BaRaCaSO6 (F-43m)

BaRaCaSO6 was built from Ra2CaTeO6 (Fm-3m; itself a constructed crystal) by replacing 50% of the Ra by Ba in an ordered pattern, then replacing Te by S.

r2SCAN: meta-GGA DFT (our DFT code), gave the structure
HSE06: hybrid DFT (VASP), at the r2SCAN geometry
PBEsol: plane-wave DFT (VASP), relaxed for itself
PET-MAD-S 1.6: machine-learned potential, relaxed for itself

Computing times, on virtual CPUs of a shared AMD EPYC server
Method | k-points | One run
r2SCAN (our DFT code) | 5×5×5 | 29 s on 1 CPU
PBEsol (VASP) | 5×5×5 | not given
r2SCAN+D3(BJ) (our DFT code) | 5×5×5 | 11 s on 1 CPU
DD-RSH-CAM (VASP) | 3×3×3 | not given
HSE06 (VASP) | 3×3×3 | not given
PET-MAD-S 1.6 | n/a | under 1 s on 1 CPU
One run is the wall time to compute the 10-atom cell from scratch, at fixed geometry with those k-points, plus any analysis of its bands, orbitals and charges, which differs between methods. One run of DD-RSH-CAM (VASP) leaves out the run for its permittivity.

Spin-orbit coupling is left out of the properties listed below, though the crystal holds Ra. The formation energy's elemental references include the S8 molecule.

The crystal is cubic, F-43m (No. 216), with a = 8.096 Å. Its sites are O 24f (0, 0, 0.289); Ca 4a (0, 0, 0); S 4b (0, 0, 1/2); Ba 4d (1/4, 1/4, 3/4); Ra 4c (1/4, 1/4, 1/4). Ca has 6 O at 2.34 Å; S has 6 O at 1.71 Å.

Band gap (eV): r2SCAN gives 3.69, HSE06 gives 4.85, PBEsol gives 3.06
Formation energy (eV/atom): r2SCAN gives −2.352, PBEsol gives −2.318
Volume per atom (Å³): r2SCAN gives 13.27, PBEsol gives 13.02, PET-MAD-S 1.6 gives 13.06
Mean static permittivity: r2SCAN gives 16.6, PBEsol gives 17.1
Bulk modulus (GPa): PBEsol gives 129, PET-MAD-S 1.6 gives 128
Harmonic-mean electron mass (m_e): r2SCAN gives 0.490, PBEsol gives 0.481

In r2SCAN the gap is direct; the valence edge is mainly O p; the conduction edge is mainly O p, S s and Ca s. The hybrid DD-RSH-CAM in the program VASP disagrees on the band gap, giving 6.48 eV. VdW-DF2 in the program VASP disagrees on the volume per atom, giving 14.37 Å³.

At 0 K, r2SCAN finds no imaginary vibration at the zone centre.